Relaxed surfaces of Y2Co15Ga2 (R-3m)

Miller indices refer to the conventional cell with roughly a = 8.3 Å, c = 12.3 Å. A slab's termination, or an adsorbate's site, needn't be the most stable one. Unless it was free, the lattice is the bulk crystal's, which may come from another functional.

A (0001) slab (45 Co, 6 Ga and 6 Y atoms, net moment 67.1 μB), relaxed in RPBE with the first 19 atoms held:
57
Lattice="8.4557 0 0 -4.2278 7.3228 0 0 0 26.5314" pbc="T T F"
Ga 0 4.882 11.76
Co 2.096 1.21 12.293
Co 6.36 1.21 12.293
Co 4.228 4.903 12.293
Co 4.228 0 12.496
Co -2.114 3.661 12.496
Co 2.114 3.661 12.496
Co 0 2.42 12.699
Co -2.132 6.113 12.699
Co 2.132 6.113 12.699
Ga 4.228 2.441 13.231
Y 0 0 14.331
Co 3.009 0.329 14.551
Co 5.447 0.329 14.551
Co 1.79 2.441 14.551
Co 6.666 2.441 14.551
Co 3.009 4.552 14.551
Co 5.447 4.552 14.551
Y 0 4.882 14.771
Ga 0 0 7.564
Ga 0 4.882 7.805
Co 4.228 0.033 8.419
Co 0 2.413 8.396
Co 2.142 3.645 8.419
Co 6.313 3.645 8.419
Co -2.138 6.116 8.396
Co 2.138 6.116 8.396
Co 2.042 1.179 8.674
Co 6.414 1.179 8.674
Co 4.228 4.965 8.674
Y 4.228 2.441 10.252
Co -1.2 2.76 10.463
Co 1.2 2.76 10.463
Co -2.438 4.903 10.463
Co 2.438 4.903 10.463
Co -1.238 6.983 10.463
Co 1.238 6.983 10.463
Y 0 0 10.64
Ga 4.228 2.441 15.84
Co 0 2.451 16.381
Co -2.105 6.097 16.381
Co 2.105 6.097 16.381
Co 2.074 1.197 16.608
Co 6.382 1.197 16.608
Co 4.228 4.929 16.608
Co -2.111 3.663 16.805
Co 2.111 3.663 16.805
Co 0 7.32 16.805
Ga 0 0 17.817
Y 0 4.882 18.418
Co -1.23 2.185 18.56
Co 1.23 2.185 18.56
Co -2.951 5.165 18.56
Co 2.951 5.165 18.56
Co -1.721 7.295 18.56
Co 1.721 7.295 18.56
Y 4.228 2.441 18.784

A (0001) slab (45 Co, 6 Ga and 6 Y atoms, net moment 67.1 μB), relaxed in RPBE with the first 30 atoms held:
57
Lattice="8.4557 0 0 -4.2278 7.3228 0 0 0 26.5314" pbc="T T F"
Ga 0 0 6.314
Ga 0 4.882 6.555
Co 0 2.413 7.146
Co -2.138 6.116 7.146
Co 2.138 6.116 7.146
Co 4.228 0.033 7.169
Co 2.142 3.645 7.169
Co 6.313 3.645 7.169
Co 2.042 1.179 7.424
Co 6.414 1.179 7.424
Co 4.228 4.965 7.424
Y 4.228 2.441 9.002
Co -1.2 2.76 9.213
Co 1.2 2.76 9.213
Co -2.438 4.903 9.213
Co 2.438 4.903 9.213
Co -1.238 6.983 9.213
Co 1.238 6.983 9.213
Y 0 0 9.39
Ga 0 4.882 10.51
Co 2.096 1.21 11.043
Co 6.36 1.21 11.043
Co 4.228 4.903 11.043
Co 4.228 0 11.246
Co -2.114 3.661 11.246
Co 2.114 3.661 11.246
Co 0 2.42 11.449
Co -2.132 6.113 11.449
Co 2.132 6.113 11.449
Ga 4.228 2.441 11.981
Y 0 0 13.196
Co 3.006 0.334 13.288
Co 5.45 0.334 13.288
Co 1.792 2.436 13.288
Co 6.663 2.436 13.288
Co 3.014 4.552 13.288
Co 5.441 4.552 13.288
Y 0 4.882 13.519
Ga 4.228 2.441 14.589
Co 0 2.454 15.135
Co -2.102 6.096 15.135
Co 2.102 6.096 15.135
Co 2.076 1.198 15.358
Co 6.38 1.198 15.358
Co 4.228 4.926 15.358
Co -2.111 3.663 15.543
Co 2.111 3.663 15.543
Co 0 7.319 15.543
Ga 0 0 16.606
Y 0 4.882 17.166
Co -1.233 2.189 17.31
Co 1.233 2.189 17.31
Co -2.948 5.161 17.31
Co 2.948 5.161 17.31
Co -1.716 7.296 17.31
Co 1.716 7.296 17.31
Y 4.228 2.441 17.531

A (0001) slab (45 Co, 6 Ga and 6 Y atoms, net moment 67 μB), relaxed in RPBE with the first 28 atoms held:
57
Lattice="8.4557 0 0 -4.2278 7.3228 0 0 0 26.5314" pbc="T T F"
Y 4.228 2.441 6.498
Co -1.23 2.185 6.721
Co 1.23 2.185 6.721
Co -2.951 5.165 6.721
Co 2.951 5.165 6.721
Co -1.721 7.295 6.721
Co 1.721 7.295 6.721
Y 0 4.882 6.863
Ga 0 0 7.464
Co -2.111 3.663 8.476
Co 2.111 3.663 8.476
Co 0 7.32 8.476
Co 2.074 1.197 8.673
Co 6.382 1.197 8.673
Co 4.228 4.929 8.673
Co 0 2.451 8.901
Co -2.105 6.097 8.901
Co 2.105 6.097 8.901
Ga 4.228 2.441 9.441
Y 0 4.882 10.51
Co 3.009 0.329 10.73
Co 5.447 0.329 10.73
Co 1.79 2.441 10.73
Co 6.666 2.441 10.73
Co 3.009 4.552 10.73
Co 5.447 4.552 10.73
Y 0 0 10.951
Ga 4.228 2.441 12.05
Co 0 2.438 12.569
Co -2.116 6.104 12.569
Co 2.116 6.104 12.569
Co -2.089 3.676 12.78
Co 2.089 3.676 12.78
Co 0 7.294 12.78
Co 2.099 1.212 12.941
Co 6.357 1.212 12.941
Co 4.228 4.9 12.941
Ga 0 4.882 13.798
Y 0 0 14.62
Co -1.207 2.744 14.814
Co 1.207 2.744 14.814
Co -2.455 4.906 14.814
Co 2.455 4.906 14.814
Co -1.248 6.996 14.814
Co 1.248 6.996 14.814
Y 4.228 2.441 15.024
Co 2.041 1.178 16.605
Co 6.415 1.178 16.605
Co 4.228 4.967 16.605
Co 4.228 0.028 16.856
Co 0 2.417 16.885
Co 2.138 3.648 16.856
Co 6.318 3.648 16.856
Co -2.135 6.115 16.885
Co 2.135 6.115 16.885
Ga 0 4.882 17.515
Ga 0 0 17.708

A (0001) slab with H added as an adsorbate (45 Co, 6 Ga, 1 H and 6 Y atoms, net moment 67.8 μB), relaxed in RPBE with the first 30 atoms held:
58
Lattice="8.4557 0 0 -4.2278 7.3228 0 0 0 26.5314" pbc="T T F"
Ga 0 0 6.314
Ga 0 4.882 6.555
Co 0 2.413 7.146
Co -2.138 6.116 7.146
Co 2.138 6.116 7.146
Co 4.228 0.033 7.169
Co 2.142 3.645 7.169
Co 6.313 3.645 7.169
Co 2.042 1.179 7.424
Co 6.414 1.179 7.424
Co 4.228 4.965 7.424
Y 4.228 2.441 9.002
Co -1.2 2.76 9.213
Co 1.2 2.76 9.213
Co -2.438 4.903 9.213
Co 2.438 4.903 9.213
Co -1.238 6.983 9.213
Co 1.238 6.983 9.213
Y 0 0 9.39
Ga 0 4.882 10.51
Co 2.096 1.21 11.043
Co 6.36 1.21 11.043
Co 4.228 4.903 11.043
Co 4.228 0 11.246
Co -2.114 3.661 11.246
Co 2.114 3.661 11.246
Co 0 2.42 11.449
Co -2.132 6.113 11.449
Co 2.132 6.113 11.449
Ga 4.228 2.441 11.981
Y 0.006 0.001 13.194
Co 3.008 0.329 13.286
Co 5.457 0.337 13.287
Co 1.791 2.437 13.286
Co 6.676 2.439 13.29
Co 3.023 4.554 13.287
Co 5.452 4.559 13.29
Y 0.003 4.881 13.516
Ga 4.24 2.444 14.588
Co 2.105 6.093 15.129
Co 0.016 2.457 15.158
Co -2.089 6.102 15.158
Co 2.078 1.196 15.334
Co 6.388 1.202 15.352
Co 4.239 4.926 15.352
Co -2.102 3.664 15.546
Co 2.115 3.665 15.535
Co 0.007 7.316 15.534
Ga -4.224 7.32 16.566
Y 0.008 4.882 17.163
Co 2.498 0.003 17.33
Co -1.239 2.201 17.305
Co 1.256 2.154 17.33
Co -2.938 5.142 17.306
Co 2.956 5.159 17.293
Co 1.721 7.296 17.293
Y 4.194 2.417 17.537
H 2.27 1.304 18.453

A (0001) slab with N added as an adsorbate (45 Co, 6 Ga, 1 N and 6 Y atoms, net moment 67.9 μB), relaxed in RPBE with the first 30 atoms held:
58
Lattice="8.4557 0 0 -4.2278 7.3228 0 0 0 26.5314" pbc="T T F"
Ga 0 0 6.314
Ga 0 4.882 6.555
Co 0 2.413 7.146
Co -2.138 6.116 7.146
Co 2.138 6.116 7.146
Co 4.228 0.033 7.169
Co 2.142 3.645 7.169
Co 6.313 3.645 7.169
Co 2.042 1.179 7.424
Co 6.414 1.179 7.424
Co 4.228 4.965 7.424
Y 4.228 2.441 9.002
Co -1.2 2.76 9.213
Co 1.2 2.76 9.213
Co -2.438 4.903 9.213
Co 2.438 4.903 9.213
Co -1.238 6.983 9.213
Co 1.238 6.983 9.213
Y 0 0 9.39
Ga 0 4.882 10.51
Co 2.096 1.21 11.043
Co 6.36 1.21 11.043
Co 4.228 4.903 11.043
Co 4.228 0 11.246
Co -2.114 3.661 11.246
Co 2.114 3.661 11.246
Co 0 2.42 11.449
Co -2.132 6.113 11.449
Co 2.132 6.113 11.449
Ga 4.228 2.441 11.981
Y -0.001 0 13.191
Co 3.002 0.334 13.285
Co 5.445 0.337 13.286
Co 1.79 2.433 13.285
Co 6.668 2.435 13.288
Co 3.014 4.547 13.286
Co 5.443 4.557 13.288
Y -0.008 4.877 13.518
Ga 4.248 2.453 14.603
Co 0.014 2.432 15.127
Co -2.115 6.119 15.127
Co 2.085 6.085 15.122
Co 6.416 1.176 15.346
Co 4.226 4.968 15.346
Co 2.092 1.208 15.351
Co 4.232 0.002 15.544
Co -2.107 3.665 15.522
Co 2.118 3.664 15.544
Ga 0.005 0.003 16.79
Y -0.078 4.837 17.209
Co 2.557 0.022 17.305
Co -1.167 2.13 17.327
Co 1.297 2.204 17.305
Co -2.966 5.247 17.327
Co 2.906 5.151 17.29
Co 1.686 7.264 17.29
Y 4.348 2.51 17.58
N -2.086 3.678 17.712
